Relaxed structures from a DFT study of MoCp(CO)2(NO) adsorbed on Mo(111)

They can include metastable forms and reference structures, such as a clean host or a free molecule. Learned potentials proposed many of the starting structures, and made any amorphous part.

A slab (C7H5Mo109NO3), relaxed in rev-vdW-DF2 with the first 54 atoms held:
125
Lattice="13.3588 0 0 -6.6794 11.5691 0 0 0 27.5" pbc="T T F"
Mo 0 2.571 6
Mo 4.453 2.571 6
Mo 8.906 2.571 6
Mo -2.226 6.427 6
Mo 2.227 6.427 6
Mo 6.679 6.427 6
Mo -4.453 10.284 6
Mo 0 10.284 6
Mo 4.453 10.284 6
Mo 2.227 1.286 6.909
Mo 6.679 1.286 6.909
Mo 11.132 1.286 6.909
Mo 0 5.142 6.909
Mo 4.453 5.142 6.909
Mo 8.906 5.142 6.909
Mo -2.226 8.998 6.909
Mo 2.226 8.998 6.909
Mo 6.679 8.998 6.909
Mo 0 0 7.818
Mo 4.453 0 7.818
Mo 8.906 0 7.818
Mo -2.227 3.856 7.818
Mo 2.226 3.856 7.818
Mo 6.679 3.856 7.818
Mo -4.453 7.713 7.818
Mo 0 7.713 7.818
Mo 4.453 7.713 7.818
Mo 0 2.571 8.727
Mo 4.453 2.571 8.727
Mo 8.906 2.571 8.727
Mo -2.226 6.427 8.727
Mo 2.227 6.427 8.727
Mo 6.679 6.427 8.727
Mo -4.453 10.284 8.727
Mo 0 10.284 8.727
Mo 4.453 10.284 8.727
Mo 2.227 1.286 9.636
Mo 6.679 1.286 9.636
Mo 11.132 1.286 9.636
Mo 0 5.142 9.636
Mo 4.453 5.142 9.636
Mo 8.906 5.142 9.636
Mo -2.226 8.998 9.636
Mo 2.226 8.998 9.636
Mo 6.679 8.998 9.636
Mo 0 0 10.545
Mo 4.453 0 10.545
Mo 8.906 0 10.545
Mo -2.227 3.856 10.545
Mo 2.226 3.856 10.545
Mo 6.679 3.856 10.545
Mo -4.453 7.713 10.545
Mo 0 7.713 10.545
Mo 4.453 7.713 10.545
Mo 0 2.569 11.46
Mo 4.459 2.57 11.476
Mo 8.895 2.56 11.468
Mo -2.233 6.437 11.46
Mo 2.232 6.431 11.466
Mo 6.675 6.426 11.464
Mo -4.445 10.279 11.47
Mo 0.003 10.297 11.458
Mo 4.441 10.284 11.465
Mo 2.226 1.286 12.402
Mo 6.671 1.262 12.386
Mo 11.135 1.285 12.355
Mo 0.002 5.14 12.396
Mo 4.462 5.141 12.408
Mo 8.898 5.141 12.376
Mo -2.214 9.008 12.415
Mo 2.203 9.011 12.37
Mo 6.675 8.991 12.38
Mo 4.463 0.013 13.32
Mo 6.677 3.828 13.31
Mo -2.229 3.873 13.286
Mo 2.237 3.858 13.301
Mo -4.445 7.717 13.294
Mo 0.009 7.716 13.254
Mo 4.427 7.722 13.303
Mo -6.664 11.559 13.281
Mo 8.891 0.005 13.359
Mo 4.438 2.538 14.234
Mo -0.003 2.584 14.231
Mo 8.923 2.561 14.188
Mo -2.2 6.438 14.241
Mo 2.208 6.416 14.214
Mo 6.662 6.425 14.245
Mo -4.432 10.292 14.231
Mo 4.446 10.283 14.19
Mo -0.044 10.295 14.272
Mo 2.2 1.291 15.036
Mo 11.189 1.321 14.987
Mo -0.009 5.099 15.024
Mo 8.893 5.136 14.995
Mo 4.484 5.16 15.039
Mo 6.656 8.978 15.004
Mo 6.628 1.29 15.113
Mo -2.228 8.984 15.08
Mo 2.211 8.994 15.053
Mo 2.227 3.892 15.737
Mo 11.085 3.865 15.745
Mo 8.872 7.674 15.737
Mo 6.625 11.526 15.724
Mo 6.759 3.846 15.802
Mo -0.075 7.673 15.809
Mo 4.461 7.745 15.814
Mo 9.175 0.157 16.036
Mo -2.402 11.509 16.056
N 7.571 0.928 16.949
C 2.447 9.907 17.002
Mo 0.339 10.445 16.963
O 6.959 2.19 17.13
O 3.112 8.794 17.16
H -4.952 10.695 17.744
C 0.254 8.65 17.775
C 3.102 0.908 17.903
H 2.404 1.746 17.874
C -3.947 11.096 17.877
C 4.5 0.992 18.134
C -2.787 10.316 18.087
H 5.088 1.897 18.242
O 0.318 7.528 18.222
H -2.742 9.234 18.192
C -1.67 11.219 18.242
H -0.731 10.961 18.781

A slab (C7H5Mo109NO3), relaxed in rev-vdW-DF2 with the first 54 atoms held:
125
Lattice="13.3588 0 0 -6.6794 11.5691 0 0 0 27.5" pbc="T T F"
Mo 0 2.571 6
Mo 4.453 2.571 6
Mo 8.906 2.571 6
Mo -2.226 6.427 6
Mo 2.227 6.427 6
Mo 6.679 6.427 6
Mo -4.453 10.284 6
Mo 0 10.284 6
Mo 4.453 10.284 6
Mo 2.227 1.286 6.909
Mo 6.679 1.286 6.909
Mo 11.132 1.286 6.909
Mo 0 5.142 6.909
Mo 4.453 5.142 6.909
Mo 8.906 5.142 6.909
Mo -2.226 8.998 6.909
Mo 2.226 8.998 6.909
Mo 6.679 8.998 6.909
Mo 0 0 7.818
Mo 4.453 0 7.818
Mo 8.906 0 7.818
Mo -2.227 3.856 7.818
Mo 2.226 3.856 7.818
Mo 6.679 3.856 7.818
Mo -4.453 7.713 7.818
Mo 0 7.713 7.818
Mo 4.453 7.713 7.818
Mo 0 2.571 8.727
Mo 4.453 2.571 8.727
Mo 8.906 2.571 8.727
Mo -2.226 6.427 8.727
Mo 2.227 6.427 8.727
Mo 6.679 6.427 8.727
Mo -4.453 10.284 8.727
Mo 0 10.284 8.727
Mo 4.453 10.284 8.727
Mo 2.227 1.286 9.636
Mo 6.679 1.286 9.636
Mo 11.132 1.286 9.636
Mo 0 5.142 9.636
Mo 4.453 5.142 9.636
Mo 8.906 5.142 9.636
Mo -2.226 8.998 9.636
Mo 2.226 8.998 9.636
Mo 6.679 8.998 9.636
Mo 0 0 10.545
Mo 4.453 0 10.545
Mo 8.906 0 10.545
Mo -2.227 3.856 10.545
Mo 2.226 3.856 10.545
Mo 6.679 3.856 10.545
Mo -4.453 7.713 10.545
Mo 0 7.713 10.545
Mo 4.453 7.713 10.545
Mo 0.009 2.567 11.474
Mo 4.445 2.568 11.469
Mo 8.907 2.565 11.464
Mo -2.22 6.429 11.465
Mo 2.224 6.435 11.471
Mo 6.672 6.43 11.467
Mo -4.452 10.281 11.459
Mo -0.009 10.282 11.468
Mo 4.461 10.283 11.471
Mo 2.232 1.29 12.376
Mo 6.68 1.288 12.38
Mo 11.142 1.286 12.384
Mo 0.016 5.149 12.397
Mo 8.906 5.118 12.374
Mo 4.438 5.157 12.397
Mo -2.244 8.997 12.358
Mo 2.228 8.997 12.397
Mo 6.69 9 12.355
Mo 0.025 0.001 13.318
Mo 2.226 3.841 13.29
Mo -2.196 3.853 13.293
Mo 6.653 3.859 13.296
Mo -0.026 7.74 13.32
Mo 4.467 7.733 13.318
Mo 8.902 7.699 13.284
Mo -2.24 11.56 13.317
Mo 2.233 11.557 13.294
Mo 0.018 2.571 14.209
Mo 4.438 2.597 14.208
Mo -2.239 6.414 14.208
Mo 6.69 6.412 14.212
Mo -4.475 10.318 14.16
Mo -0.022 10.306 14.218
Mo 4.487 10.32 14.219
Mo 8.916 2.569 14.256
Mo 2.223 6.441 14.263
Mo 6.694 1.312 15.007
Mo 11.142 1.289 15.018
Mo 8.914 5.061 14.998
Mo 0.024 5.19 15.033
Mo 4.423 5.172 15.042
Mo 2.226 8.989 15.031
Mo -2.284 8.97 15.096
Mo 6.705 8.992 15.057
Mo 2.27 1.311 15.209
Mo -2.187 3.846 15.736
Mo 6.644 3.862 15.744
Mo 2.23 11.559 15.735
Mo 8.912 7.506 15.784
Mo -0.035 7.818 15.829
Mo 4.46 7.782 15.821
Mo 4.58 0.062 15.862
Mo 2.189 3.885 15.858
Mo -0.008 0.12 16.003
Mo -4.476 10.088 16.845
C 6.648 9.897 17.026
N -2.385 9.966 16.985
O -1.597 8.769 17.123
O 5.86 8.862 17.163
C 2.55 2.07 17.502
C 1.675 0.86 17.591
H 3.609 1.99 17.765
C 0.344 1.356 17.985
C 1.749 3.204 17.978
C -4.713 8.518 18.04
C 0.43 2.749 18.195
H 2.097 0.04 18.267
H 12.925 0.735 18.443
H 2.161 4.127 18.408
H -0.387 3.376 18.555
O 8.448 7.63 18.785

A slab (C7H5Mo109NO3), relaxed in rev-vdW-DF2 with the first 54 atoms held:
125
Lattice="13.3588 0 0 -6.6794 11.5691 0 0 0 27.5" pbc="T T F"
Mo 0 2.571 6
Mo 4.453 2.571 6
Mo 8.906 2.571 6
Mo -2.226 6.427 6
Mo 2.227 6.427 6
Mo 6.679 6.427 6
Mo -4.453 10.284 6
Mo 0 10.284 6
Mo 4.453 10.284 6
Mo 2.227 1.286 6.909
Mo 6.679 1.286 6.909
Mo 11.132 1.286 6.909
Mo 0 5.142 6.909
Mo 4.453 5.142 6.909
Mo 8.906 5.142 6.909
Mo -2.226 8.998 6.909
Mo 2.226 8.998 6.909
Mo 6.679 8.998 6.909
Mo 0 0 7.818
Mo 4.453 0 7.818
Mo 8.906 0 7.818
Mo -2.227 3.856 7.818
Mo 2.226 3.856 7.818
Mo 6.679 3.856 7.818
Mo -4.453 7.713 7.818
Mo 0 7.713 7.818
Mo 4.453 7.713 7.818
Mo 0 2.571 8.727
Mo 4.453 2.571 8.727
Mo 8.906 2.571 8.727
Mo -2.226 6.427 8.727
Mo 2.227 6.427 8.727
Mo 6.679 6.427 8.727
Mo -4.453 10.284 8.727
Mo 0 10.284 8.727
Mo 4.453 10.284 8.727
Mo 2.227 1.286 9.636
Mo 6.679 1.286 9.636
Mo 11.132 1.286 9.636
Mo 0 5.142 9.636
Mo 4.453 5.142 9.636
Mo 8.906 5.142 9.636
Mo -2.226 8.998 9.636
Mo 2.226 8.998 9.636
Mo 6.679 8.998 9.636
Mo 0 0 10.545
Mo 4.453 0 10.545
Mo 8.906 0 10.545
Mo -2.227 3.856 10.545
Mo 2.226 3.856 10.545
Mo 6.679 3.856 10.545
Mo -4.453 7.713 10.545
Mo 0 7.713 10.545
Mo 4.453 7.713 10.545
Mo -0.002 2.579 11.483
Mo 4.446 2.564 11.47
Mo 8.908 2.576 11.462
Mo -2.224 6.426 11.461
Mo 2.221 6.42 11.465
Mo 6.675 6.422 11.466
Mo -4.453 10.288 11.462
Mo -0.001 10.285 11.456
Mo 4.459 10.281 11.456
Mo 11.142 1.289 12.335
Mo 2.221 1.276 12.381
Mo 6.689 1.28 12.399
Mo -0.014 5.145 12.376
Mo 4.448 5.125 12.405
Mo 8.897 5.144 12.394
Mo -2.227 8.998 12.386
Mo 2.226 9.001 12.375
Mo 6.687 8.994 12.392
Mo 0.004 0.009 13.292
Mo 4.448 0.001 13.305
Mo 8.928 0.008 13.251
Mo 2.198 3.83 13.328
Mo 6.668 3.84 13.309
Mo -2.224 3.864 13.29
Mo -4.45 7.711 13.295
Mo 0 7.728 13.288
Mo 4.45 7.694 13.296
Mo 8.921 2.557 14.248
Mo 2.251 6.41 14.221
Mo 0.025 10.312 14.249
Mo 4.47 10.266 14.178
Mo -0.014 2.566 14.323
Mo 4.455 2.561 14.252
Mo -2.242 6.41 14.273
Mo 6.672 6.424 14.26
Mo -4.48 10.277 14.254
Mo 6.727 1.246 15.037
Mo 11.104 1.265 15.014
Mo 4.413 5.103 15.046
Mo 8.858 5.152 15.025
Mo -0.007 5.272 15.046
Mo -2.223 9.002 15.005
Mo 2.237 9.02 14.993
Mo 6.672 8.958 15.027
Mo 2.276 1.228 15.089
Mo 6.675 3.829 15.745
Mo -4.422 7.719 15.75
Mo 4.439 7.696 15.741
Mo 2.188 3.771 15.837
Mo 11.036 3.851 15.816
Mo 0.007 7.811 15.754
Mo -2.161 11.517 15.769
Mo 2.305 11.48 15.88
Mo 6.633 11.516 15.913
C -0.227 3.562 16.398
C 11.119 0.516 17.006
O 0.566 4.539 16.987
O 2.072 1.845 17.088
N 0.848 1.128 17.227
Mo -0.932 1.966 17.6
O 3.485 11.409 17.578
H -2.059 4.605 18.778
H 9.751 2.394 19.031
C -1.729 3.619 19.105
C 10.81 2.47 19.267
C -0.393 3.273 19.495
H 0.469 3.932 19.467
C 11.637 1.408 19.747
H 11.307 0.389 19.931
C -0.401 1.912 19.9
H 0.467 1.339 20.216

A slab (C7H5Mo109NO3), relaxed in rev-vdW-DF2 with the first 54 atoms held:
125
Lattice="13.3588 0 0 -6.6794 11.5691 0 0 0 27.5" pbc="T T F"
Mo 0 2.571 6
Mo 4.453 2.571 6
Mo 8.906 2.571 6
Mo -2.226 6.427 6
Mo 2.227 6.427 6
Mo 6.679 6.427 6
Mo -4.453 10.284 6
Mo 0 10.284 6
Mo 4.453 10.284 6
Mo 2.227 1.286 6.909
Mo 6.679 1.286 6.909
Mo 11.132 1.286 6.909
Mo 0 5.142 6.909
Mo 4.453 5.142 6.909
Mo 8.906 5.142 6.909
Mo -2.226 8.998 6.909
Mo 2.226 8.998 6.909
Mo 6.679 8.998 6.909
Mo 0 0 7.818
Mo 4.453 0 7.818
Mo 8.906 0 7.818
Mo -2.227 3.856 7.818
Mo 2.226 3.856 7.818
Mo 6.679 3.856 7.818
Mo -4.453 7.713 7.818
Mo 0 7.713 7.818
Mo 4.453 7.713 7.818
Mo 0 2.571 8.727
Mo 4.453 2.571 8.727
Mo 8.906 2.571 8.727
Mo -2.226 6.427 8.727
Mo 2.227 6.427 8.727
Mo 6.679 6.427 8.727
Mo -4.453 10.284 8.727
Mo 0 10.284 8.727
Mo 4.453 10.284 8.727
Mo 2.227 1.286 9.636
Mo 6.679 1.286 9.636
Mo 11.132 1.286 9.636
Mo 0 5.142 9.636
Mo 4.453 5.142 9.636
Mo 8.906 5.142 9.636
Mo -2.226 8.998 9.636
Mo 2.226 8.998 9.636
Mo 6.679 8.998 9.636
Mo 0 0 10.545
Mo 4.453 0 10.545
Mo 8.906 0 10.545
Mo -2.227 3.856 10.545
Mo 2.226 3.856 10.545
Mo 6.679 3.856 10.545
Mo -4.453 7.713 10.545
Mo 0 7.713 10.545
Mo 4.453 7.713 10.545
Mo 0.015 2.569 11.468
Mo 4.439 2.57 11.457
Mo 8.9 2.562 11.46
Mo -2.224 6.429 11.46
Mo 2.231 6.417 11.466
Mo 6.672 6.431 11.466
Mo -4.456 10.291 11.477
Mo -0.001 10.294 11.47
Mo 4.457 10.281 11.464
Mo 2.253 1.287 12.386
Mo 6.665 1.29 12.416
Mo 11.139 1.276 12.377
Mo -0.001 5.143 12.357
Mo 4.456 5.112 12.369
Mo 8.907 5.144 12.395
Mo -2.226 8.996 12.402
Mo 2.236 8.995 12.379
Mo 6.676 9.004 12.409
Mo 0.026 0.011 13.309
Mo 4.438 0.003 13.32
Mo 8.896 0.005 13.292
Mo 11.121 3.844 13.287
Mo 6.673 3.862 13.256
Mo 0.001 7.73 13.282
Mo 4.457 7.687 13.303
Mo 8.9 7.719 13.302
Mo 2.23 3.841 13.358
Mo 0.003 2.587 14.191
Mo 8.887 2.583 14.241
Mo -2.238 6.414 14.234
Mo 2.232 6.418 14.193
Mo 6.701 6.412 14.215
Mo -4.414 10.284 14.235
Mo -0.017 10.294 14.23
Mo 4.463 10.267 14.248
Mo 4.466 2.524 14.272
Mo 11.145 1.272 14.995
Mo -0.056 5.172 14.988
Mo 8.947 5.153 15.024
Mo -2.218 8.971 15.035
Mo 2.257 8.985 15.002
Mo 6.648 9.014 15.039
Mo 2.249 1.236 15.113
Mo 6.691 1.29 15.082
Mo 4.467 5.128 15.051
Mo 11.151 3.811 15.743
Mo 0.067 7.683 15.724
Mo 8.869 7.693 15.738
Mo 2.272 11.562 15.734
Mo -0.032 0.074 15.801
Mo 6.758 3.811 15.812
Mo 4.414 7.7 15.814
Mo 1.96 4.01 16.038
Mo -2.087 11.444 16.058
N 2.094 2.236 16.949
Mo 4.149 2.78 16.961
C 3.562 4.874 17.002
O 1.304 1.079 17.13
O 4.194 6.006 17.159
H -0.121 9.626 17.749
C 5.744 3.602 17.777
H -2.735 8.926 17.879
C -2.348 9.945 17.908
C -0.965 10.304 17.879
C 5.822 0.13 18.085
C -3.11 11.121 18.137
C 4.487 0.657 18.241
H 6.742 0.701 18.189
O 6.685 4.216 18.224
H -4.187 11.188 18.244
H 4.252 1.602 18.782
